Relaxed structures from a DFT study of S on O's site in HfZrO4 (P-1)

They can include metastable forms and reference structures, such as a clean host or a free molecule. Learned potentials proposed many of the starting structures, and made any amorphous part.

A periodic cell (Hf24O95SZr24, charge +1, atomic moments summing to 0.8 μB), relaxed in r2SCAN:
144
Lattice="4.2063 -10.4216 -5.2528 -4.2767 -10.3946 5.2606 -6.9153 -0.0147 -10.4522" pbc="T T T"
Zr -3.598 -10.653 -14.196
O -2.408 -9.029 -12.974
O -4.281 -11.284 -12.26
O -4.331 -6.088 -12.242
Zr -0.942 -10.268 -11.935
Hf -3.163 -12.835 -11.549
Hf -3.154 -7.606 -11.546
O -4.892 -13.863 -11.273
O -4.854 -8.694 -11.263
O -6.794 -16.85 -10.577
O -6.712 -11.703 -10.553
O -1.578 -11.715 -10.579
O -6.728 -1.336 -10.57
O -6.695 -6.511 -10.549
O -2.046 -9.176 -10.351
O -3.948 -17.437 -9.596
O -3.895 -12.181 -9.645
O -3.876 -6.996 -9.641
Hf -5.821 -18.224 -9.412
Hf -5.63 -13.23 -9.355
Hf -5.612 -8.043 -9.359
Hf -0.483 -8.046 -9.398
Hf -5.551 -2.865 -9.359
Zr -2.735 -15.864 -8.93
Zr -7.934 -15.785 -8.913
Zr -7.845 -10.651 -8.908
Zr -2.711 -10.659 -8.929
Zr -2.687 -5.464 -8.942
Zr -7.822 -5.439 -8.916
O -4.471 -14.774 -8.674
O -4.445 -9.562 -8.659
O 0.676 -9.57 -8.709
O -4.461 -4.435 -8.679
O -1.124 -11.805 -7.971
O -1.104 -6.601 -7.974
O -6.336 -16.906 -7.938
O -6.251 -11.773 -7.934
O -6.245 -6.587 -7.93
O -6.188 -1.373 -7.948
O -6.77 -14.253 -7.712
O -1.631 -14.298 -7.733
O -6.754 -9.062 -7.698
O -1.616 -9.081 -7.736
O -6.717 -3.852 -7.713
O 1.69 -11.306 -7.053
O -3.446 -16.506 -7.016
O -8.55 -11.298 -6.961
O -3.415 -11.301 -7.013
O -3.402 -6.093 -7.006
O -8.516 -6.035 -6.961
Zr -5.142 -10.198 -6.751
Zr -0.038 -10.212 -6.765
Zr -5.176 -15.409 -6.739
Zr -5.143 -5.012 -6.734
Hf -2.278 -18.035 -6.322
Hf -7.386 -12.837 -6.278
Hf -2.248 -12.826 -6.318
Hf -7.369 -7.592 -6.302
Hf -2.232 -7.615 -6.317
O -4.023 -19.102 -6.113
O 1.13 -8.672 -6.067
O -9.207 -8.492 -6.131
O -3.966 -3.461 -6.058
O -9.126 -13.865 -6.011
O -3.961 -13.904 -6.039
O -3.956 -8.673 -6.036
O -5.843 -16.928 -5.337
O -0.706 -16.921 -5.344
O -5.743 -11.732 -5.328
O -0.687 -11.705 -5.349
O -5.828 -6.501 -5.31
O -0.673 -6.491 -5.342
O -6.269 -14.392 -5.113
O -1.172 -14.361 -5.117
O -6.246 -9.166 -5.101
O -1.159 -9.149 -5.109
O -6.272 -3.941 -5.096
O -1.152 -3.928 -5.124
O -3.031 -17.396 -4.434
O -2.987 -12.19 -4.405
O 2.104 -12.149 -4.429
O -2.985 -6.964 -4.409
O 2.123 -6.943 -4.438
O -2.991 -1.753 -4.442
O -7.965 -12.379 -4.293
S -8.951 -9.994 -4.254
Hf -4.686 -13.3 -4.136
Hf 0.391 -13.234 -4.149
Hf -4.691 -8.028 -4.131
Hf 0.413 -8.031 -4.142
Hf -4.696 -2.845 -4.124
Zr -1.824 -15.87 -3.715
Zr -6.675 -10.741 -3.7
Zr -1.812 -10.65 -3.707
Zr -1.795 -5.437 -3.703
O -3.559 -14.791 -3.427
O 1.567 -14.748 -3.442
O -3.559 -9.568 -3.421
O 1.598 -9.535 -3.439
O -3.536 -4.354 -3.431
O -0.247 -16.984 -2.726
O -5.26 -11.854 -2.665
O -0.224 -11.774 -2.726
O -5.354 -6.598 -2.706
O -0.214 -6.567 -2.722
O -0.773 -19.477 -2.505
O -5.88 -14.291 -2.48
O -0.745 -14.263 -2.501
O -5.85 -9.105 -2.488
O -0.714 -9.061 -2.491
O -0.727 -3.852 -2.497
O -2.571 -16.494 -1.8
O -2.515 -11.275 -1.768
O -7.643 -11.234 -1.821
O -2.518 -6.092 -1.779
Zr -4.291 -15.398 -1.493
Zr 0.844 -15.365 -1.539
Zr -4.231 -10.191 -1.466
Zr 0.868 -10.199 -1.519
Zr -4.251 -5.003 -1.496
Zr 0.851 -4.987 -1.503
Hf -1.433 -18.022 -1.107
Hf -6.514 -12.81 -1.059
Hf -1.371 -12.803 -1.071
Hf -1.343 -7.6 -1.07
Hf -1.356 -2.398 -1.083
O -3.096 -13.875 -0.789
O -3.059 -8.673 -0.776
O -3.068 -3.476 -0.789
O -4.941 -11.682 -0.076
O -0.403 -19.488 0.102
O -0.287 -14.315 0.123
O -5.391 -9.13 0.133
O -0.258 -9.14 0.128
O -0.243 -3.943 0.126
O -2.125 -12.153 0.832
O -2.095 -6.955 0.847
Hf -3.864 -13.199 1.108
Hf -3.817 -8.031 1.127
Zr -6.064 -10.623 1.549
O -2.714 -14.713 1.832
O -2.666 -9.56 1.831
O -4.474 -11.752 2.538
Zr -3.385 -10.204 3.767

A periodic cell (Hf24O95SZr24, charge +3, atomic moments summing to 0.8 μB), relaxed in r2SCAN:
144
Lattice="4.2063 -10.4216 -5.2528 -4.2767 -10.3946 5.2606 -6.9153 -0.0147 -10.4522" pbc="T T T"
Zr -3.63 -10.674 -14.214
O -2.237 -9.072 -13.057
O -4.285 -11.277 -12.27
O -4.323 -6.092 -12.259
Zr -0.946 -10.297 -11.899
Hf -3.139 -7.601 -11.558
Hf -3.184 -12.833 -11.548
O -4.893 -13.881 -11.281
O -4.825 -8.698 -11.276
O -6.752 -16.903 -10.569
O -6.712 -11.704 -10.562
O -1.599 -11.714 -10.571
O -6.692 -6.509 -10.557
O -6.785 -1.38 -10.602
O -2.059 -9.162 -10.369
O -3.912 -12.175 -9.655
O -3.886 -6.952 -9.678
Hf -5.785 -18.252 -9.423
Hf -5.634 -13.234 -9.378
Hf -5.602 -8.03 -9.374
Hf -0.496 -8.031 -9.402
Hf -5.728 -2.914 -9.36
Zr -2.702 -5.431 -8.95
Zr -2.735 -15.854 -8.929
Zr -7.933 -15.806 -8.927
Zr -2.726 -10.651 -8.928
Zr -7.843 -10.63 -8.929
Zr -7.854 -5.483 -8.911
O -4.486 -14.79 -8.689
O 0.656 -9.554 -8.714
O -4.448 -9.548 -8.656
O -4.419 -4.28 -8.654
O -6.336 -16.928 -7.954
O -1.141 -11.797 -7.971
O -1.119 -6.577 -7.99
O -6.202 -1.375 -7.966
O -6.27 -11.776 -7.94
O -6.234 -6.574 -7.938
O -1.625 -9.066 -7.75
O -6.775 -14.252 -7.732
O -1.644 -14.296 -7.743
O -6.752 -9.063 -7.687
O -6.765 -3.873 -7.722
O 1.67 -11.306 -7.075
O -3.45 -16.487 -7.01
O -8.606 -11.349 -7.023
O -3.436 -11.301 -7.02
O -8.563 -6.135 -6.958
O -3.421 -6.075 -7.037
Zr -0.054 -10.206 -6.771
Zr -5.175 -15.404 -6.748
Zr -5.133 -10.182 -6.746
Zr -5.139 -4.979 -6.741
Hf -7.371 -12.855 -6.36
Hf -2.29 -18.011 -6.304
Hf -2.253 -12.821 -6.325
Hf -7.319 -7.595 -6.289
Hf -2.226 -7.592 -6.342
O -4.016 -19.115 -6.115
O 1.136 -8.683 -6.065
O -9.107 -13.873 -5.951
O -3.994 -13.884 -6.05
O -3.942 -8.652 -6.049
O -3.966 -3.446 -6.049
O -9.053 -8.724 -5.937
O -0.698 -11.702 -5.353
O -0.662 -6.476 -5.354
O -5.848 -16.896 -5.346
O -0.713 -16.91 -5.34
O -5.846 -11.712 -5.304
O -5.822 -6.476 -5.315
O -1.197 -14.355 -5.123
O -6.331 -14.32 -5.112
O -6.189 -9.118 -5.081
O -1.165 -9.135 -5.123
O -6.277 -3.931 -5.105
O -1.159 -3.907 -5.138
S -8.802 -10.384 -4.704
O 2.131 -6.949 -4.452
O -3.025 -1.713 -4.48
O -3.044 -17.384 -4.433
O -3.009 -12.168 -4.423
O 2.083 -12.162 -4.434
O -8.285 -11.958 -4.378
O -2.966 -6.93 -4.435
O -8.118 -7.083 -4.3
Hf 0.404 -8.024 -4.152
Hf -4.689 -13.284 -4.147
Hf 0.371 -13.242 -4.145
Hf -4.644 -7.977 -4.134
Hf -4.707 -2.842 -4.124
Zr -1.836 -15.856 -3.716
Zr -1.81 -10.642 -3.722
Zr -1.784 -5.412 -3.707
Zr -6.556 -10.603 -3.617
O -3.574 -14.779 -3.439
O 1.559 -14.76 -3.432
O -3.576 -9.567 -3.427
O 1.614 -9.516 -3.442
O -3.528 -4.328 -3.427
O -0.26 -16.98 -2.721
O -5.246 -11.831 -2.672
O -0.225 -11.77 -2.735
O -5.357 -6.579 -2.707
O -0.205 -6.553 -2.732
O -0.8 -19.466 -2.516
O -5.886 -14.26 -2.494
O -0.754 -14.264 -2.508
O -5.819 -9.067 -2.456
O -0.71 -9.052 -2.506
O -0.714 -3.844 -2.509
O -7.651 -11.209 -1.902
O -2.575 -16.488 -1.8
O -2.502 -11.27 -1.778
O -2.522 -6.09 -1.796
Zr -4.295 -15.385 -1.505
Zr 0.832 -15.379 -1.544
Zr 0.866 -10.191 -1.527
Zr -4.261 -5.004 -1.505
Zr 0.868 -4.984 -1.514
Zr -4.182 -10.179 -1.437
Hf -1.449 -18.015 -1.107
Hf -6.512 -12.804 -1.062
Hf -1.365 -12.803 -1.081
Hf -1.333 -7.585 -1.088
Hf -1.41 -2.413 -1.114
O -3.095 -13.869 -0.793
O -3.043 -8.664 -0.772
O -3.096 -3.482 -0.785
O -4.952 -11.673 -0.092
O -0.337 -19.526 0.081
O -0.29 -14.338 0.109
O -5.387 -9.117 0.135
O -0.244 -9.13 0.118
O -0.291 -3.974 0.115
O -2.134 -12.122 0.812
O -2.108 -6.952 0.822
Hf -3.857 -13.195 1.089
Hf -3.834 -8.007 1.117
Zr -6.102 -10.609 1.516
O -2.691 -14.692 1.839
O -2.663 -9.514 1.852
O -4.508 -11.743 2.501
Zr -3.491 -10.244 3.679

A periodic cell (Hf24O95SZr24, charge +6), relaxed in r2SCAN:
144
Lattice="4.2063 -10.4216 -5.2528 -4.2767 -10.3946 5.2606 -6.9153 -0.0147 -10.4522" pbc="T T T"
Zr -3.654 -10.689 -14.174
O -2.275 -9.161 -13.101
O -4.276 -11.3 -12.234
O -4.306 -6.088 -12.23
Zr -1.054 -10.472 -11.925
Hf -3.214 -12.889 -11.511
Hf -3.117 -7.586 -11.541
O -4.776 -8.713 -11.268
O -4.903 -13.902 -11.246
O -6.796 -16.896 -10.57
O -1.636 -11.756 -10.531
O -6.688 -11.723 -10.549
O -6.672 -6.502 -10.536
O -6.676 -1.286 -10.54
O -1.873 -9.165 -10.394
O -3.83 -6.968 -9.665
O -3.892 -12.227 -9.586
Hf -6.013 -18.353 -9.489
Hf -5.57 -8.024 -9.388
Hf -5.625 -2.862 -9.379
Hf -5.631 -13.258 -9.346
Hf -0.55 -7.95 -9.252
O -3.85 -17.83 -8.923
Zr -7.932 -15.8 -8.896
Zr -2.716 -10.654 -8.913
Zr -7.817 -10.648 -8.925
Zr -7.812 -5.437 -8.896
Zr -2.719 -5.397 -8.923
Zr -2.619 -15.707 -8.798
O 0.655 -9.517 -8.779
O -4.476 -14.92 -8.719
O -4.416 -9.552 -8.657
O -4.447 -4.335 -8.638
O -1.115 -11.769 -7.951
O -6.328 -16.989 -7.938
O -6.255 -11.774 -7.946
O -6.227 -6.587 -7.916
O -1.136 -6.541 -7.916
O -6.192 -1.402 -7.917
O -6.735 -14.27 -7.721
O -1.595 -14.246 -7.727
O -6.715 -9.068 -7.742
O -1.628 -9.029 -7.725
O -6.751 -3.879 -7.69
O 1.697 -11.262 -7.069
O -8.553 -11.289 -6.991
O -3.388 -11.251 -6.991
O -3.444 -6.067 -6.997
O -3.301 -16.328 -6.861
O -8.562 -6.176 -6.881
Zr -5.125 -10.22 -6.766
Zr -0.052 -10.209 -6.762
O -4.066 -18.895 -6.696
Zr -5.162 -15.411 -6.709
Zr -5.159 -4.986 -6.721
Hf -7.331 -7.705 -6.387
Hf -7.408 -12.848 -6.345
Hf -2.236 -12.789 -6.274
Hf -2.239 -7.567 -6.297
Hf -2.067 -17.763 -6.117
O -3.983 -13.844 -6.052
O 1.082 -8.642 -6.091
O -3.965 -3.416 -6.054
O -9.118 -13.885 -5.987
O -4.002 -8.619 -6.034
O -9.05 -8.714 -5.723
O -5.782 -11.784 -5.372
O -5.782 -16.916 -5.312
O -0.683 -11.652 -5.314
O -0.676 -6.45 -5.317
O -0.597 -16.786 -5.233
O -6.03 -6.536 -5.225
O -6.305 -14.358 -5.102
O -1.158 -14.293 -5.102
O -6.313 -9.224 -5.114
O -1.207 -9.108 -5.093
O -6.231 -3.939 -5.066
O -1.158 -3.874 -5.116
O -3.006 -1.675 -4.47
O -3.039 -17.383 -4.402
O 2.127 -12.162 -4.429
O -8.181 -12.116 -4.417
O -3.014 -12.123 -4.389
O 2.153 -6.981 -4.434
O -3.004 -6.898 -4.416
Hf -4.662 -7.937 -4.204
Hf -4.682 -13.274 -4.142
Hf 0.404 -13.208 -4.124
Hf 0.404 -8.014 -4.131
Hf -4.653 -2.803 -4.116
Zr -6.798 -10.869 -3.839
Zr -1.811 -10.604 -3.704
Zr -1.752 -5.391 -3.686
Zr -1.808 -15.754 -3.633
O -3.571 -14.757 -3.416
O 1.573 -14.756 -3.41
O 1.592 -9.534 -3.435
O -3.493 -4.298 -3.409
O -3.747 -9.512 -3.332
S -7.798 -8.658 -2.871
O -0.272 -16.966 -2.686
O -5.352 -11.752 -2.705
O -0.246 -11.752 -2.722
O -0.193 -6.556 -2.713
O -6.272 -8.799 -2.617
O -5.245 -6.543 -2.626
O -0.756 -19.455 -2.534
O -0.74 -14.252 -2.49
O -5.878 -14.228 -2.473
O -0.73 -9.049 -2.491
O -0.705 -3.821 -2.492
O -7.693 -11.162 -1.858
O -2.59 -16.448 -1.778
O -2.471 -6.055 -1.755
O -2.492 -11.248 -1.744
Zr 0.848 -15.402 -1.526
Zr -4.304 -15.338 -1.46
Zr 0.87 -10.192 -1.51
Zr 0.862 -4.989 -1.5
Zr -4.139 -4.915 -1.48
Zr -4.134 -10.231 -1.418
Hf -1.498 -18 -1.136
Hf -1.32 -7.59 -1.056
Hf -1.325 -2.356 -1.092
Hf -6.509 -12.783 -1.041
Hf -1.341 -12.814 -1.046
O -3.098 -13.833 -0.779
O -3.04 -3.398 -0.778
O -3.036 -8.671 -0.718
O -4.943 -11.646 -0.067
O -0.424 -19.549 0.062
O -0.295 -14.339 0.123
O -0.211 -9.134 0.109
O -5.413 -9.048 0.052
O -0.257 -3.932 0.13
O -2.13 -12.103 0.826
O -2.066 -6.939 0.868
Hf -3.845 -13.177 1.127
Hf -3.766 -7.994 1.172
Zr -6.079 -10.565 1.545
O -2.696 -14.705 1.835
O -2.581 -9.448 1.926
O -4.462 -11.711 2.543
Zr -3.378 -10.206 3.729

A periodic cell (Hf24O95SZr24, charge +5, atomic moments summing to 0.8 μB), relaxed in r2SCAN:
144
Lattice="4.2063 -10.4216 -5.2528 -4.2767 -10.3946 5.2606 -6.9153 -0.0147 -10.4522" pbc="T T T"
Zr -3.664 -10.685 -14.192
O -2.336 -9.142 -13.081
O -4.315 -11.312 -12.271
O -4.328 -6.086 -12.26
Zr -1.046 -10.412 -11.923
Hf -3.217 -12.855 -11.555
Hf -3.172 -7.597 -11.557
O -4.813 -8.721 -11.262
O -4.872 -13.94 -11.233
O -6.811 -16.909 -10.607
O -6.705 -11.721 -10.56
O -1.633 -11.737 -10.554
O -6.677 -6.493 -10.557
O -6.691 -1.289 -10.551
O -1.956 -9.152 -10.388
O -3.921 -12.177 -9.65
O -3.869 -6.962 -9.682
Hf -5.985 -18.358 -9.508
O -3.926 -17.384 -9.478
Hf -5.638 -13.231 -9.363
Hf -5.605 -8.024 -9.366
Hf -0.512 -7.966 -9.358
Hf -5.591 -2.818 -9.382
Zr -2.632 -15.688 -8.989
Zr -7.969 -15.8 -8.94
Zr -7.829 -10.647 -8.925
Zr -2.734 -10.647 -8.922
Zr -7.804 -5.432 -8.91
Zr -2.71 -5.423 -8.948
O 0.682 -9.499 -8.783
O -4.416 -4.313 -8.661
O -4.439 -14.777 -8.617
O -4.432 -9.532 -8.642
O -6.365 -16.949 -7.972
O -1.133 -11.789 -7.973
O -1.117 -6.572 -7.985
S -4.029 -18.224 -7.902
O -6.263 -11.762 -7.938
O -6.238 -6.572 -7.931
O -6.203 -1.366 -7.932
O -1.625 -9.053 -7.751
O -1.649 -14.293 -7.742
O -6.792 -14.233 -7.717
O -6.738 -9.054 -7.681
O -6.732 -3.859 -7.715
O -3.647 -16.856 -7.194
O 1.68 -11.293 -7.082
O -8.595 -11.31 -7.037
O -3.438 -11.315 -7.028
O -3.421 -6.084 -7.04
O -8.586 -6.189 -6.941
Zr -0.059 -10.206 -6.784
Zr -5.131 -4.986 -6.761
Zr -5.328 -15.324 -6.74
Zr -5.137 -10.19 -6.742
O -4.031 -18.991 -6.38
Hf -7.431 -12.756 -6.294
Hf -2.254 -12.819 -6.309
Hf -7.355 -7.651 -6.295
Hf -2.251 -7.599 -6.312
O 1.103 -8.678 -6.086
O -3.959 -3.421 -6.062
O -3.942 -14.016 -6.027
O -9.105 -13.865 -5.976
O -3.987 -8.656 -6.011
O -9.043 -8.823 -5.701
O -5.833 -16.884 -5.361
O -0.692 -11.696 -5.361
O -0.692 -6.472 -5.35
O -5.781 -11.718 -5.328
O -5.882 -6.482 -5.307
O -6.33 -14.315 -5.111
O -1.164 -14.343 -5.132
O -1.177 -9.135 -5.127
O -6.239 -3.903 -5.118
O -1.168 -3.886 -5.137
O -6.295 -9.144 -5.042
O -3.031 -17.342 -4.559
O 2.104 -12.163 -4.452
O 2.115 -6.953 -4.472
O -3.01 -1.68 -4.487
O -3.018 -12.171 -4.446
O -8.177 -11.994 -4.41
O -3.013 -6.918 -4.421
Hf 0.39 -8.026 -4.15
Hf -4.692 -13.284 -4.146
Hf 0.394 -13.235 -4.144
Hf -4.674 -8.013 -4.114
Hf -4.652 -2.796 -4.132
Zr -1.829 -15.814 -3.705
Zr -6.741 -10.715 -3.72
Zr -1.8 -10.647 -3.732
Zr -1.777 -5.416 -3.715
O -3.561 -14.754 -3.412
O 1.583 -14.742 -3.413
O -3.537 -9.547 -3.427
O 1.593 -9.518 -3.439
O -3.528 -4.312 -3.43
O -0.276 -16.97 -2.729
O -5.337 -11.799 -2.717
O -0.218 -11.774 -2.736
O -0.208 -6.556 -2.733
O -5.401 -6.533 -2.655
O -0.744 -19.469 -2.508
O -5.875 -14.253 -2.491
O -0.75 -14.27 -2.51
O -5.78 -9.074 -2.45
O -0.721 -9.059 -2.501
O -0.722 -3.836 -2.504
O -7.713 -11.155 -1.876
O -2.615 -16.508 -1.848
O -2.518 -11.313 -1.819
O -2.516 -6.089 -1.802
Zr -4.305 -15.366 -1.491
Zr 0.833 -15.397 -1.547
Zr -4.168 -10.209 -1.483
Zr 0.847 -10.193 -1.521
Zr 0.858 -4.967 -1.505
Zr -4.186 -4.949 -1.505
Hf -1.498 -18.014 -1.156
Hf -6.508 -12.786 -1.07
Hf -1.362 -12.811 -1.078
Hf -1.326 -7.585 -1.085
Hf -1.338 -2.379 -1.096
Hf -6.172 -7.63 -0.936
O -3.085 -13.885 -0.776
O -3.042 -8.675 -0.751
O -3.045 -3.448 -0.791
O -4.951 -11.656 -0.098
O -4.81 -6.446 -0.058
O -0.431 -19.549 0.064
O -0.286 -14.341 0.115
O -0.235 -9.127 0.121
O -0.244 -3.918 0.122
O -5.336 -9.099 0.166
O -2.151 -12.089 0.788
O -2.066 -6.918 0.822
Hf -3.859 -13.181 1.098
Hf -3.734 -7.994 1.174
Zr -6.066 -10.602 1.559
O -2.704 -14.685 1.837
O -2.571 -9.436 1.936
O -4.472 -11.733 2.529
Zr -3.393 -10.206 3.74

A periodic cell (Hf12O47SZr12, charge +2), relaxed in r2SCAN:
72
Lattice="-6.0065 5.1987 -5.2178 -6.0416 -5.2094 -5.2139 -3.3502 0.0228 10.493" pbc="T T T"
O -8.609 -0.874 -7.09
Zr -10.422 0.021 -6.656
Hf -7.439 -2.402 -6.332
O -9.023 1.619 -6.27
O -10.975 -1.34 -5.276
O -6.363 -3.906 -5.134
O -11.331 1.246 -5.099
O -6.226 1.313 -5.082
O -8.117 3.389 -4.467
O -8.141 -1.729 -4.423
Hf -4.928 -2.673 -4.205
Hf -9.841 -2.84 -4.09
Hf -9.876 2.433 -4.068
Zr -6.983 -0.159 -3.706
Zr -12.071 -0.235 -3.638
O -8.712 0.885 -3.461
O -10.481 -1.36 -2.69
O -5.416 -1.305 -2.723
O -5.307 3.854 -2.721
O -5.778 -3.901 -2.552
O -5.837 1.368 -2.485
O -10.98 1.354 -2.433
O -12.803 -0.921 -1.776
O -7.689 -0.888 -1.803
O -7.623 4.289 -1.817
O -2.438 -0.771 -1.724
Zr -9.394 0.207 -1.489
Zr -4.234 0.222 -1.501
Zr -14.495 0.25 -1.447
Hf -6.488 -2.379 -1.093
Hf -6.511 2.755 -1.058
O -8.145 -3.526 -0.767
O -8.202 1.714 -0.77
O -3.104 1.789 -0.804
O -10.001 -1.292 -0.079
O -4.871 -1.326 -0.125
O -5.367 1.252 0.135
O -10.492 1.27 0.211
O -7.209 -1.73 0.767
O -12.374 -1.605 0.842
O -7.238 3.498 0.81
Hf -8.908 -2.828 1.114
Hf -8.892 2.383 1.15
Zr -6.016 -0.235 1.525
Zr -0.953 -0.247 1.491
Zr -11.025 -0.27 1.578
O -7.668 0.896 1.839
O -2.635 0.855 1.802
O -7.715 -4.25 1.917
O -9.567 -1.36 2.533
O -4.421 -1.366 2.529
S -12.326 1.947 2.511
O -9.543 3.866 2.538
O -10.064 -3.826 2.766
O -9.839 1.333 2.838
O -4.914 1.342 2.778
O -6.774 -0.995 3.383
Zr -3.347 0.206 3.75
Zr -8.376 0.234 3.78
Hf -5.591 -2.401 4.216
Hf -5.545 2.832 4.174
Hf -10.564 2.877 4.17
O -7.213 1.722 4.523
O -7.242 -3.608 4.71
O -9.214 -1.232 5.13
O -4.043 -1.295 5.155
O -9.098 3.971 5.172
O -4.444 1.292 5.385
O -6.459 -1.592 5.969
Hf -8.009 2.405 6.374
Zr -5.137 -0.181 6.792
O -6.841 0.939 7.105

A periodic cell (Hf24O95SZr24, charge +4), relaxed in r2SCAN:
144
Lattice="4.2063 -10.4216 -5.2528 -4.2767 -10.3946 5.2606 -6.9153 -0.0147 -10.4522" pbc="T T T"
Zr -3.62 -10.682 -14.202
O -2.154 -9.114 -13.116
O -4.271 -11.271 -12.267
O -4.315 -6.076 -12.242
Zr -0.943 -10.306 -11.878
Hf -3.128 -7.594 -11.552
Hf -3.185 -12.838 -11.541
O -4.904 -13.868 -11.271
O -4.817 -8.688 -11.277
O -6.755 -16.89 -10.564
O -6.708 -11.681 -10.552
O -1.615 -11.718 -10.558
O -6.691 -6.508 -10.559
O -6.791 -1.349 -10.603
O -2.064 -9.157 -10.374
O -3.87 -6.954 -9.678
O -3.929 -12.173 -9.641
Hf -5.78 -18.251 -9.447
Hf -5.641 -13.233 -9.365
Hf -5.584 -8.01 -9.375
Hf -0.492 -8.026 -9.399
Hf -5.708 -2.9 -9.353
Zr -7.813 -10.549 -8.962
Zr -2.723 -15.859 -8.934
Zr -7.929 -15.804 -8.915
Zr -2.73 -10.65 -8.923
Zr -7.848 -5.471 -8.909
Zr -2.692 -5.435 -8.931
O -4.48 -14.804 -8.701
O -4.464 -9.556 -8.655
O 0.648 -9.555 -8.712
O -4.428 -4.301 -8.681
O -6.336 -16.956 -7.951
O -1.144 -11.798 -7.962
O -1.111 -6.573 -7.977
O -6.187 -1.382 -7.966
O -6.403 -11.783 -7.91
O -6.234 -6.57 -7.938
O -6.744 -14.285 -7.719
O -1.647 -14.298 -7.744
O -6.756 -9.053 -7.699
O -1.628 -9.066 -7.748
O -6.761 -3.871 -7.72
O 1.682 -11.295 -7.075
O -3.435 -16.503 -7.019
O -3.451 -11.31 -7.02
O -8.561 -6.129 -6.951
O -3.42 -6.078 -7.038
Zr -5.141 -15.43 -6.754
Zr -0.055 -10.203 -6.765
Zr -5.127 -10.173 -6.736
Zr -5.14 -4.981 -6.744
O -8.489 -11.076 -6.553
Hf -2.279 -18.024 -6.3
Hf -7.31 -12.949 -6.297
Hf -2.248 -12.82 -6.321
Hf -7.327 -7.592 -6.292
Hf -2.218 -7.59 -6.335
O -4.007 -19.121 -6.097
O 1.126 -8.667 -6.064
O -3.97 -3.439 -6.06
O -3.99 -13.889 -6.044
O -9.119 -13.813 -6.018
O -3.936 -8.655 -6.05
O -9.057 -8.757 -5.949
O -5.841 -16.893 -5.339
O -0.701 -16.913 -5.335
O -5.81 -11.716 -5.297
O -0.693 -11.698 -5.347
O -5.826 -6.475 -5.319
O -0.659 -6.464 -5.349
O -1.195 -14.353 -5.12
O -6.319 -14.325 -5.111
O -6.177 -9.115 -5.084
O -1.163 -9.132 -5.115
O -6.277 -3.931 -5.104
O -1.162 -3.893 -5.138
S -8.672 -10.522 -5.014
O -3.044 -1.697 -4.501
O -3.037 -17.377 -4.428
O -2.992 -12.166 -4.411
O 2.088 -12.165 -4.425
O -8.23 -12.054 -4.386
O -2.964 -6.925 -4.434
O 2.125 -6.936 -4.446
O -8.113 -7.111 -4.302
Hf -4.665 -13.272 -4.138
Hf 0.37 -13.235 -4.137
Hf -4.639 -7.977 -4.132
Hf 0.401 -8.018 -4.145
Hf -4.714 -2.841 -4.123
Zr -1.833 -15.846 -3.715
Zr -1.802 -10.633 -3.709
Zr -1.786 -5.402 -3.711
Zr -6.546 -10.609 -3.62
O -3.568 -14.769 -3.424
O 1.561 -14.756 -3.428
O -3.566 -9.562 -3.414
O 1.63 -9.506 -3.44
O -3.526 -4.316 -3.425
O -0.261 -16.968 -2.717
O -5.238 -11.826 -2.667
O -0.217 -11.758 -2.725
O -5.345 -6.579 -2.707
O -0.206 -6.539 -2.729
O -0.849 -19.426 -2.529
O -5.885 -14.254 -2.493
O -0.751 -14.245 -2.494
O -5.816 -9.069 -2.457
O -0.698 -9.041 -2.501
O -0.713 -3.824 -2.512
O -7.661 -11.188 -1.931
O -2.576 -16.452 -1.791
O -2.521 -6.082 -1.794
O -2.486 -11.259 -1.745
Zr -4.296 -15.364 -1.491
Zr 0.834 -15.372 -1.542
Zr 0.882 -10.186 -1.537
Zr -4.262 -5.001 -1.504
Zr 0.863 -4.98 -1.522
Zr -4.179 -10.179 -1.432
Hf -1.48 -17.971 -1.096
Hf -6.513 -12.803 -1.066
Hf -1.353 -12.795 -1.058
Hf -1.336 -7.569 -1.095
Hf -1.415 -2.413 -1.104
O -3.09 -13.836 -0.769
O -3.029 -8.67 -0.751
O -3.094 -3.48 -0.779
O -4.955 -11.672 -0.086
O -0.366 -19.506 0.07
O -0.291 -14.325 0.124
O -5.376 -9.117 0.136
O -0.238 -9.124 0.114
O -0.273 -3.965 0.112
O -2.097 -6.955 0.831
O -2.104 -12.106 0.924
Hf -3.849 -13.18 1.106
Hf -3.827 -7.992 1.115
Zr -6.126 -10.609 1.498
O -2.697 -14.703 1.832
O -2.674 -9.54 1.903
O -4.501 -11.713 2.508
Zr -3.651 -10.163 3.687
